Relaxed crystal structures

Y2Ir2Si (C2/m), relaxed in r2SCAN:
{"group": "C2/m", "cell": {"a": 10.591, "b": 4.095, "c": 10.204, "beta": 116.82}, "sites": [["Y", "4i", -0.0023, 0, 0.3156], ["Y", "4i", 0.1919, 0, 0.1087], ["Ir", "4i", 0.7386, 0, 0.3847], ["Ir", "4i", 0.4778, 0, 0.1127], ["Si", "4i", 0.3602, 0, 0.4398]]}
